Relaxed surfaces of CaTe2LaLi5 (P4/nmm)

Miller indices refer to the conventional cell with roughly a = 4.5 Å, c = 22.0 Å. A slab's termination, or an adsorbate's site, needn't be the most stable one. Unless it was free, the lattice is the bulk crystal's, which may come from another functional.

A (001) slab (2 Ca, 2 La, 10 Li and 4 Te atoms, net moment 0.7 μB), relaxed in r2SCAN:
18
Lattice="4.4835 0 0 0 4.4835 0 0 0 36.1609" pbc="T T F"
Te 1.121 1.121 7.717
Ca 3.363 3.363 8.148
La 1.121 1.121 10.94
Te 3.363 3.363 11.436
Li 3.363 1.121 13.756
Li 1.121 3.363 13.756
Li 1.121 1.121 15.83
Li 3.363 3.363 16.037
Li 3.363 1.121 18.08
Li 1.121 3.363 18.08
Li 1.121 1.121 20.124
Li 3.363 3.363 20.33
Li 3.363 1.121 22.405
Li 1.121 3.363 22.405
Te 1.121 1.121 24.725
La 3.363 3.363 25.221
Ca 1.121 1.121 28.013
Te 3.363 3.363 28.444
